Relaxed surfaces of Mg7In2 (C2/m)

Miller indices refer to the conventional cell with roughly a = 10.0 Å, b = 4.5 Å, c = 9.5 Å, beta = 108.4°. A slab's termination, or an adsorbate's site, needn't be the most stable one. Unless it was free, the lattice is the bulk crystal's, which may come from another functional.

A (11-3) slab (8 In and 28 Mg atoms), relaxed in RPBE:
36
Lattice="5.5927 0 0 2.8579 14.5681 0 0 0 22.2512" pbc="T T F"
In 3.664 0.02 7.14
Mg 0.886 1.672 7.105
Mg 3.662 3.278 7.11
Mg 6.483 4.864 7.106
In 3.733 6.516 7.139
Mg 6.509 8.12 7.126
Mg 3.682 9.742 7.088
Mg 6.499 11.331 7.111
Mg 3.72 12.985 7.142
Mg 1.797 0.017 9.796
Mg 4.607 1.65 9.796
In 1.812 3.259 9.827
Mg 4.623 4.884 9.783
Mg 1.846 6.494 9.777
Mg 4.632 8.113 9.793
In 7.446 9.747 9.837
Mg 4.634 11.346 9.793
Mg 7.446 12.987 9.792
In 5.55 6.488 12.414
In 5.591 12.975 12.424
Mg 5.531 0.017 12.455
Mg 2.748 1.649 12.455
Mg 5.551 3.248 12.46
Mg 2.769 4.889 12.458
Mg 2.772 8.122 12.458
Mg 5.558 9.741 12.474
Mg 2.781 11.351 12.468
In 0.882 1.647 15.111
Mg 3.683 3.249 15.109
Mg 6.498 4.903 15.14
Mg 6.488 8.115 15.125
In 3.671 9.719 15.112
Mg 6.513 11.371 15.145
Mg 3.742 12.956 15.141
Mg 6.518 14.562 15.146
Mg 3.721 6.493 15.163

A (11-3) slab with Cl added as an adsorbate (1 Cl, 16 In and 56 Mg atoms), relaxed in RPBE with the first 36 atoms held:
73
Lattice="11.1855 0 0 2.8579 14.5681 0 0 0 22.2512" pbc="T T F"
Mg 3.682 9.742 5.838
Mg 9.275 9.742 5.838
In 3.664 0.02 5.89
In 9.256 0.02 5.89
Mg 0.886 1.672 5.855
Mg 6.478 1.672 5.855
Mg 3.662 3.278 5.86
Mg 9.255 3.278 5.86
Mg 6.483 4.864 5.856
Mg 12.076 4.864 5.856
In 3.733 6.516 5.889
In 9.325 6.516 5.889
Mg 6.509 8.12 5.876
Mg 12.101 8.12 5.876
Mg 6.499 11.331 5.861
Mg 12.091 11.331 5.861
Mg 3.72 12.985 5.892
Mg 9.313 12.985 5.892
Mg 1.797 0.017 8.546
Mg 7.39 0.017 8.546
Mg 4.607 1.65 8.546
Mg 10.2 1.65 8.546
Mg 4.623 4.884 8.533
Mg 10.216 4.884 8.533
Mg 1.846 6.494 8.527
Mg 7.438 6.494 8.527
Mg 4.632 8.113 8.543
Mg 10.225 8.113 8.543
Mg 4.634 11.346 8.543
Mg 10.227 11.346 8.543
Mg 7.446 12.987 8.542
Mg 13.039 12.987 8.542
In 1.812 3.259 8.577
In 7.405 3.259 8.577
In 7.446 9.747 8.587
In 13.039 9.747 8.587
In 11.165 6.473 11.145
In 11.232 12.955 11.146
Mg 5.557 0.007 11.18
Mg 11.16 0.015 11.191
Mg 8.355 1.642 11.194
Mg 2.754 1.659 11.174
Mg 5.561 3.229 11.216
Mg 11.145 3.245 11.189
Mg 2.772 4.875 11.192
Mg 8.367 4.879 11.196
In 5.578 6.464 11.151
Mg 2.781 8.095 11.183
Mg 8.385 8.107 11.203
Mg 5.562 9.706 11.192
Mg 11.165 9.732 11.216
Mg 2.81 11.337 11.209
Mg 8.393 11.342 11.195
In 5.618 12.955 11.23
Mg 3.738 0.119 13.835
In 0.872 1.704 13.794
Mg 9.278 3.255 13.846
In 3.646 9.638 13.8
Mg 6.579 11.203 13.821
Mg 9.452 12.943 13.786
In 6.503 1.635 13.865
Mg 3.688 3.278 13.861
Mg 6.513 4.882 13.902
Mg 12.093 4.902 13.886
Mg 3.723 6.468 13.907
Mg 9.319 6.479 13.917
Mg 6.507 8.05 13.866
Mg 12.089 8.076 13.869
In 9.291 9.694 13.854
Mg 12.147 11.336 13.896
Mg 3.671 12.944 13.893
Mg 12.155 14.558 13.895
Cl 5.707 12.934 15.53

A (11-3) slab with Cl added as an adsorbate (1 Cl, 16 In and 56 Mg atoms), relaxed in RPBE with the first 36 atoms held:
73
Lattice="11.1855 0 0 2.8579 14.5681 0 0 0 22.2512" pbc="T T F"
Mg 3.682 9.742 5.838
Mg 9.275 9.742 5.838
In 3.664 0.02 5.89
In 9.256 0.02 5.89
Mg 0.886 1.672 5.855
Mg 6.478 1.672 5.855
Mg 3.662 3.278 5.86
Mg 9.255 3.278 5.86
Mg 6.483 4.864 5.856
Mg 12.076 4.864 5.856
In 3.733 6.516 5.889
In 9.325 6.516 5.889
Mg 6.509 8.12 5.876
Mg 12.101 8.12 5.876
Mg 6.499 11.331 5.861
Mg 12.091 11.331 5.861
Mg 3.72 12.985 5.892
Mg 9.313 12.985 5.892
Mg 1.797 0.017 8.546
Mg 7.39 0.017 8.546
Mg 4.607 1.65 8.546
Mg 10.2 1.65 8.546
Mg 4.623 4.884 8.533
Mg 10.216 4.884 8.533
Mg 1.846 6.494 8.527
Mg 7.438 6.494 8.527
Mg 4.632 8.113 8.543
Mg 10.225 8.113 8.543
Mg 4.634 11.346 8.543
Mg 10.227 11.346 8.543
Mg 7.446 12.987 8.542
Mg 13.039 12.987 8.542
In 1.812 3.259 8.577
In 7.405 3.259 8.577
In 7.446 9.747 8.587
In 13.039 9.747 8.587
In 5.597 6.453 11.143
Mg 5.537 0.01 11.167
Mg 2.758 1.648 11.175
Mg 8.35 1.65 11.172
Mg 5.567 3.226 11.203
Mg 11.156 3.234 11.195
Mg 2.788 4.872 11.19
Mg 8.373 4.875 11.195
In 11.179 6.461 11.156
Mg 2.798 8.088 11.181
Mg 8.387 8.101 11.201
Mg 5.569 9.7 11.195
Mg 11.16 9.7 11.194
Mg 8.374 11.321 11.187
In 5.602 12.946 11.151
Mg 14.007 14.565 11.231
Mg 2.802 11.336 11.253
In 11.219 12.946 11.267
In 0.901 1.647 13.812
In 6.471 1.616 13.827
Mg 3.693 3.23 13.841
Mg 9.291 3.265 13.844
In 3.69 9.655 13.8
Mg 9.234 12.937 13.798
Mg 9.228 0.099 13.892
Mg 6.514 4.88 13.891
Mg 12.11 4.867 13.891
Mg 3.739 6.46 13.903
Mg 9.321 6.475 13.919
Mg 12.114 8.042 13.853
Mg 6.505 8.077 13.865
In 9.254 9.701 13.856
Mg 12.076 11.209 13.881
Mg 6.485 11.324 13.868
Mg 6.484 14.542 13.869
Mg 3.775 12.928 13.975
Cl 12.889 12.942 15.629

A (11-3) slab with Cl added as an adsorbate (1 Cl, 16 In and 56 Mg atoms), relaxed in RPBE with the first 36 atoms held:
73
Lattice="11.1855 0 0 2.8579 14.5681 0 0 0 22.2512" pbc="T T F"
Mg 3.682 9.742 5.838
Mg 9.275 9.742 5.838
In 3.664 0.02 5.89
In 9.256 0.02 5.89
Mg 0.886 1.672 5.855
Mg 6.478 1.672 5.855
Mg 3.662 3.278 5.86
Mg 9.255 3.278 5.86
Mg 6.483 4.864 5.856
Mg 12.076 4.864 5.856
In 3.733 6.516 5.889
In 9.325 6.516 5.889
Mg 6.509 8.12 5.876
Mg 12.101 8.12 5.876
Mg 6.499 11.331 5.861
Mg 12.091 11.331 5.861
Mg 3.72 12.985 5.892
Mg 9.313 12.985 5.892
Mg 1.797 0.017 8.546
Mg 7.39 0.017 8.546
Mg 4.607 1.65 8.546
Mg 10.2 1.65 8.546
Mg 4.623 4.884 8.533
Mg 10.216 4.884 8.533
Mg 1.846 6.494 8.527
Mg 7.438 6.494 8.527
Mg 4.632 8.113 8.543
Mg 10.225 8.113 8.543
Mg 4.634 11.346 8.543
Mg 10.227 11.346 8.543
Mg 7.446 12.987 8.542
Mg 13.039 12.987 8.542
In 1.812 3.259 8.577
In 7.405 3.259 8.577
In 7.446 9.747 8.587
In 13.039 9.747 8.587
Mg 5.544 0.012 11.194
Mg 2.759 1.631 11.186
Mg 8.351 1.641 11.195
Mg 5.565 3.237 11.211
Mg 11.173 3.23 11.206
Mg 2.792 4.873 11.241
Mg 8.41 4.873 11.183
In 5.598 6.461 11.151
In 11.196 6.485 11.159
Mg 2.783 8.098 11.195
Mg 8.396 8.093 11.2
Mg 5.565 9.712 11.224
Mg 11.154 9.735 11.193
Mg 2.781 11.325 11.209
Mg 8.376 11.343 11.211
In 5.599 12.945 11.155
In 11.181 12.957 11.152
Mg 13.989 14.562 11.177
In 0.86 1.545 13.796
In 6.496 1.618 13.849
Mg 9.306 3.217 13.846
Mg 6.604 4.895 13.813
Mg 12.066 8.138 13.81
In 3.667 9.707 13.849
In 9.264 9.712 13.844
Mg 3.73 3.114 13.858
Mg 12.046 4.853 13.934
Mg 9.358 6.475 13.92
Mg 3.797 6.567 13.909
Mg 6.55 8.086 13.885
Mg 6.524 11.335 13.885
Mg 12.105 11.353 13.882
Mg 3.742 12.913 13.889
Mg 9.338 12.938 13.9
Mg 6.524 14.493 13.898
Mg 12.113 14.518 13.88
Cl 2.876 4.796 15.629

A (11-3) slab with OH added as an adsorbate (1 H, 16 In, 56 Mg and 1 O atoms), relaxed in RPBE with the first 36 atoms held:
74
Lattice="11.1855 0 0 2.8579 14.5681 0 0 0 22.2512" pbc="T T F"
Mg 3.682 9.742 5.838
Mg 9.275 9.742 5.838
In 3.664 0.02 5.89
In 9.256 0.02 5.89
Mg 0.886 1.672 5.855
Mg 6.478 1.672 5.855
Mg 3.662 3.278 5.86
Mg 9.255 3.278 5.86
Mg 6.483 4.864 5.856
Mg 12.076 4.864 5.856
In 3.733 6.516 5.889
In 9.325 6.516 5.889
Mg 6.509 8.12 5.876
Mg 12.101 8.12 5.876
Mg 6.499 11.331 5.861
Mg 12.091 11.331 5.861
Mg 3.72 12.985 5.892
Mg 9.313 12.985 5.892
Mg 1.797 0.017 8.546
Mg 7.39 0.017 8.546
Mg 4.607 1.65 8.546
Mg 10.2 1.65 8.546
Mg 4.623 4.884 8.533
Mg 10.216 4.884 8.533
Mg 1.846 6.494 8.527
Mg 7.438 6.494 8.527
Mg 4.632 8.113 8.543
Mg 10.225 8.113 8.543
Mg 4.634 11.346 8.543
Mg 10.227 11.346 8.543
Mg 7.446 12.987 8.542
Mg 13.039 12.987 8.542
In 1.812 3.259 8.577
In 7.405 3.259 8.577
In 7.446 9.747 8.587
In 13.039 9.747 8.587
In 11.165 6.473 11.148
In 5.615 12.954 11.135
In 11.236 12.95 11.147
Mg 5.558 -0.001 11.184
Mg 11.163 0.013 11.192
Mg 2.757 1.649 11.18
Mg 8.357 1.636 11.199
Mg 5.563 3.224 11.22
Mg 11.144 3.244 11.19
Mg 2.777 4.869 11.196
Mg 8.366 4.877 11.198
In 5.581 6.461 11.155
Mg 2.783 8.09 11.186
Mg 8.384 8.108 11.207
Mg 5.562 9.711 11.198
Mg 11.163 9.733 11.225
Mg 2.811 11.333 11.211
Mg 8.392 11.343 11.201
Mg 3.703 0.03 13.825
In 0.868 1.71 13.805
Mg 9.272 3.251 13.846
In 3.647 9.625 13.812
Mg 6.549 11.28 13.815
Mg 9.481 12.939 13.796
In 6.491 1.609 13.873
Mg 3.689 3.241 13.867
Mg 6.51 4.881 13.903
Mg 12.094 4.901 13.887
Mg 3.726 6.454 13.909
Mg 9.314 6.484 13.918
Mg 6.501 8.079 13.874
Mg 12.087 8.077 13.874
In 9.272 9.71 13.865
Mg 12.178 11.339 13.905
Mg 3.742 12.939 13.862
Mg 12.186 14.549 13.903
O 5.652 12.935 14.789
H 5.651 12.933 15.764

A (11-3) slab with OH added as an adsorbate (1 H, 16 In, 56 Mg and 1 O atoms), relaxed in RPBE with the first 36 atoms held:
74
Lattice="11.1855 0 0 2.8579 14.5681 0 0 0 22.2512" pbc="T T F"
Mg 3.682 9.742 5.838
Mg 9.275 9.742 5.838
In 3.664 0.02 5.89
In 9.256 0.02 5.89
Mg 0.886 1.672 5.855
Mg 6.478 1.672 5.855
Mg 3.662 3.278 5.86
Mg 9.255 3.278 5.86
Mg 6.483 4.864 5.856
Mg 12.076 4.864 5.856
In 3.733 6.516 5.889
In 9.325 6.516 5.889
Mg 6.509 8.12 5.876
Mg 12.101 8.12 5.876
Mg 6.499 11.331 5.861
Mg 12.091 11.331 5.861
Mg 3.72 12.985 5.892
Mg 9.313 12.985 5.892
Mg 1.797 0.017 8.546
Mg 7.39 0.017 8.546
Mg 4.607 1.65 8.546
Mg 10.2 1.65 8.546
Mg 4.623 4.884 8.533
Mg 10.216 4.884 8.533
Mg 1.846 6.494 8.527
Mg 7.438 6.494 8.527
Mg 4.632 8.113 8.543
Mg 10.225 8.113 8.543
Mg 4.634 11.346 8.543
Mg 10.227 11.346 8.543
Mg 7.446 12.987 8.542
Mg 13.039 12.987 8.542
In 1.812 3.259 8.577
In 7.405 3.259 8.577
In 7.446 9.747 8.587
In 13.039 9.747 8.587
In 5.601 6.45 11.144
Mg 5.529 0.01 11.174
Mg 11.148 0.009 11.202
Mg 8.351 1.641 11.181
Mg 2.757 1.652 11.176
Mg 5.569 3.224 11.208
Mg 11.154 3.243 11.196
Mg 2.789 4.875 11.19
Mg 8.375 4.874 11.2
In 11.177 6.468 11.16
Mg 2.793 8.087 11.184
Mg 8.387 8.104 11.206
Mg 5.567 9.696 11.196
Mg 11.159 9.714 11.206
Mg 2.8 11.327 11.223
Mg 8.363 11.321 11.195
In 5.583 12.946 11.159
In 11.203 12.949 11.234
In 6.479 1.598 13.842
In 0.895 1.66 13.813
Mg 3.692 3.231 13.844
In 3.682 9.655 13.803
Mg 9.207 12.937 13.813
Mg 9.244 0.031 13.892
Mg 9.292 3.242 13.851
Mg 6.516 4.878 13.892
Mg 12.108 4.88 13.889
Mg 3.738 6.465 13.9
Mg 9.323 6.478 13.923
Mg 6.506 8.082 13.864
Mg 12.108 8.078 13.865
In 9.262 9.723 13.873
Mg 6.45 11.33 13.871
Mg 12.097 11.291 13.882
Mg 6.45 14.54 13.872
Mg 3.709 12.934 13.959
O 12.969 12.95 14.884
H 12.952 12.941 15.858

A (310) slab (8 In and 28 Mg atoms), relaxed in RPBE:
36
Lattice="8.557 0 0 -1.7665 9.4717 0 0 0 22.301" pbc="T T F"
Mg 8.542 0.028 7.109
Mg 5.526 1.061 7.134
Mg 7.947 3.141 7.11
Mg 1.87 5.286 7.139
Mg -1.146 6.331 7.137
In 2.477 2.12 7.176
Mg 4.916 4.245 7.168
In 4.336 7.361 7.18
Mg 1.257 8.425 7.157
Mg 1.826 0.373 9.814
Mg 4.279 2.472 9.81
Mg 1.244 3.539 9.824
Mg 6.762 4.568 9.803
Mg 3.718 5.638 9.837
Mg 6.165 7.739 9.811
Mg 3.123 8.781 9.812
In 7.336 1.429 9.851
In 0.644 6.688 9.879
In 3.674 0.727 12.422
Mg 0.601 1.777 12.464
Mg 6.113 2.847 12.498
Mg 3.074 3.875 12.477
Mg 0.04 4.943 12.491
In 5.54 5.985 12.45
Mg 2.493 7.042 12.487
Mg -0.571 8.106 12.489
Mg 4.944 9.147 12.49
In 8.54 0.054 15.121
Mg 7.959 3.169 15.133
In 1.841 5.294 15.125
Mg 1.295 8.461 15.144
Mg 5.464 1.083 15.164
Mg 2.449 2.129 15.162
Mg 4.928 4.274 15.191
Mg 7.35 6.354 15.167
Mg 4.334 7.386 15.192

A (310) slab with Cl added as an adsorbate (1 Cl, 8 In and 28 Mg atoms), relaxed in RPBE with the first 18 atoms held:
37
Lattice="8.557 0 0 -1.7665 9.4717 0 0 0 22.301" pbc="T T F"
Mg 8.542 0.028 5.859
Mg 5.526 1.061 5.884
In 2.477 2.12 5.926
Mg 7.947 3.141 5.86
Mg 4.916 4.245 5.918
Mg 1.87 5.286 5.889
Mg -1.146 6.331 5.887
In 4.336 7.361 5.93
Mg 1.257 8.425 5.907
Mg 1.826 0.373 8.564
In 7.336 1.429 8.601
Mg 4.279 2.472 8.56
Mg 1.244 3.539 8.574
Mg 6.762 4.568 8.553
Mg 3.718 5.638 8.587
In 0.644 6.688 8.629
Mg 6.165 7.739 8.561
Mg 3.123 8.781 8.562
In 3.692 0.741 11.187
Mg 0.613 1.77 11.176
Mg 6.104 2.833 11.246
Mg 3.052 3.884 11.219
Mg 0.024 4.948 11.214
Mg 2.486 7.036 11.235
Mg -0.557 8.112 11.221
Mg 4.951 9.144 11.244
In 5.521 5.972 11.282
In 0.019 0.099 13.813
Mg -0.569 3.127 13.812
In 1.767 5.29 13.837
Mg 5.478 1.09 13.934
Mg 2.435 2.118 13.899
Mg 4.852 4.161 13.914
Mg -1.111 6.412 13.866
Mg 4.261 7.47 13.932
Mg 1.294 8.481 13.899
Cl 5.572 5.997 15.605

A (310) slab with Cl added as an adsorbate (1 Cl, 8 In and 28 Mg atoms), relaxed in RPBE with the first 18 atoms held:
37
Lattice="8.557 0 0 -1.7665 9.4717 0 0 0 22.301" pbc="T T F"
Mg 8.542 0.028 5.859
Mg 5.526 1.061 5.884
In 2.477 2.12 5.926
Mg 7.947 3.141 5.86
Mg 4.916 4.245 5.918
Mg 1.87 5.286 5.889
Mg -1.146 6.331 5.887
In 4.336 7.361 5.93
Mg 1.257 8.425 5.907
Mg 1.826 0.373 8.564
In 7.336 1.429 8.601
Mg 4.279 2.472 8.56
Mg 1.244 3.539 8.574
Mg 6.762 4.568 8.553
Mg 3.718 5.638 8.587
In 0.644 6.688 8.629
Mg 6.165 7.739 8.561
Mg 3.123 8.781 8.562
Mg 0.599 1.783 11.174
Mg 6.115 2.855 11.232
Mg 3.07 3.897 11.194
Mg 0.037 4.944 11.212
In 5.541 5.977 11.192
Mg -0.577 8.106 11.214
In 3.702 0.744 11.301
Mg 2.494 7.063 11.272
Mg 4.948 9.137 11.292
In 0.001 0.103 13.848
Mg 2.38 2.213 13.838
In 1.801 5.309 13.83
Mg 7.947 3.199 13.861
Mg 4.886 4.292 13.907
Mg 7.304 6.375 13.886
Mg 1.161 8.431 13.909
Mg 5.516 1.191 13.95
Mg 4.341 7.375 14.015
Cl 2.978 8.882 15.681

A (310) slab with Cl added as an adsorbate (1 Cl, 8 In and 28 Mg atoms), relaxed in RPBE with the first 18 atoms held:
37
Lattice="8.557 0 0 -1.7665 9.4717 0 0 0 22.301" pbc="T T F"
Mg 8.542 0.028 5.859
Mg 5.526 1.061 5.884
In 2.477 2.12 5.926
Mg 7.947 3.141 5.86
Mg 4.916 4.245 5.918
Mg 1.87 5.286 5.889
Mg -1.146 6.331 5.887
In 4.336 7.361 5.93
Mg 1.257 8.425 5.907
Mg 1.826 0.373 8.564
In 7.336 1.429 8.601
Mg 4.279 2.472 8.56
Mg 1.244 3.539 8.574
Mg 6.762 4.568 8.553
Mg 3.718 5.638 8.587
In 0.644 6.688 8.629
Mg 6.165 7.739 8.561
Mg 3.123 8.781 8.562
In 3.67 0.753 11.174
Mg 0.59 1.783 11.186
Mg 3.074 3.877 11.235
Mg 0.038 4.938 11.247
In 5.551 5.996 11.189
Mg 2.504 7.039 11.239
Mg -0.56 8.112 11.208
Mg 4.94 9.15 11.235
Mg 6.11 2.849 11.308
In 0.026 0.026 13.806
Mg 2.412 2.089 13.842
Mg -1.183 6.411 13.842
Mg 5.469 1.019 13.945
Mg 4.879 4.338 13.949
In 1.832 5.286 13.916
Mg 4.358 7.394 13.929
Mg 1.316 8.447 13.884
Mg -0.528 3.16 13.957
Cl 6.135 2.854 15.721

A (310) slab with OH added as an adsorbate (1 H, 8 In, 28 Mg and 1 O atoms), relaxed in RPBE with the first 18 atoms held:
38
Lattice="8.557 0 0 -1.7665 9.4717 0 0 0 22.301" pbc="T T F"
Mg 8.542 0.028 5.859
Mg 5.526 1.061 5.884
In 2.477 2.12 5.926
Mg 7.947 3.141 5.86
Mg 4.916 4.245 5.918
Mg 1.87 5.286 5.889
Mg -1.146 6.331 5.887
In 4.336 7.361 5.93
Mg 1.257 8.425 5.907
Mg 1.826 0.373 8.564
In 7.336 1.429 8.601
Mg 4.279 2.472 8.56
Mg 1.244 3.539 8.574
Mg 6.762 4.568 8.553
Mg 3.718 5.638 8.587
In 0.644 6.688 8.629
Mg 6.165 7.739 8.561
Mg 3.123 8.781 8.562
In 3.696 0.743 11.196
Mg 0.619 1.772 11.182
Mg 3.051 3.888 11.233
Mg 0.018 4.95 11.223
In 5.516 5.981 11.19
Mg 2.483 7.039 11.242
Mg -0.557 8.115 11.226
Mg 6.109 2.839 11.251
Mg 4.953 9.147 11.254
In 0.036 0.108 13.838
Mg -0.554 3.115 13.821
Mg 5.49 1.095 13.942
Mg 2.462 2.133 13.91
Mg 4.885 4.222 13.899
In 1.728 5.3 13.876
Mg -1.191 6.405 13.855
Mg 4.287 7.436 13.909
Mg 1.293 8.469 13.913
O 5.532 6.007 14.845
H 5.544 6.011 15.82

A (310) slab with OH added as an adsorbate (1 H, 8 In, 28 Mg and 1 O atoms), relaxed in RPBE with the first 18 atoms held:
38
Lattice="8.557 0 0 -1.7665 9.4717 0 0 0 22.301" pbc="T T F"
Mg 8.542 0.028 5.859
Mg 5.526 1.061 5.884
In 2.477 2.12 5.926
Mg 7.947 3.141 5.86
Mg 4.916 4.245 5.918
Mg 1.87 5.286 5.889
Mg -1.146 6.331 5.887
In 4.336 7.361 5.93
Mg 1.257 8.425 5.907
Mg 1.826 0.373 8.564
In 7.336 1.429 8.601
Mg 4.279 2.472 8.56
Mg 1.244 3.539 8.574
Mg 6.762 4.568 8.553
Mg 3.718 5.638 8.587
In 0.644 6.688 8.629
Mg 6.165 7.739 8.561
Mg 3.123 8.781 8.562
Mg 0.6 1.795 11.178
Mg 6.108 2.859 11.239
Mg 3.07 3.903 11.201
Mg 0.028 4.951 11.219
In 5.536 5.993 11.206
Mg 2.492 7.063 11.24
Mg -0.563 8.116 11.222
In 3.699 0.759 11.255
Mg 4.964 9.147 11.265
In 1.79 5.326 13.841
In 0.026 0.116 13.868
Mg 5.481 1.152 13.941
Mg 2.373 2.232 13.852
Mg 7.926 3.201 13.868
Mg 4.877 4.302 13.927
Mg 7.309 6.41 13.902
Mg 1.231 8.47 13.9
Mg 4.316 7.422 13.995
O 3.046 8.859 14.91
H 3.015 8.875 15.883
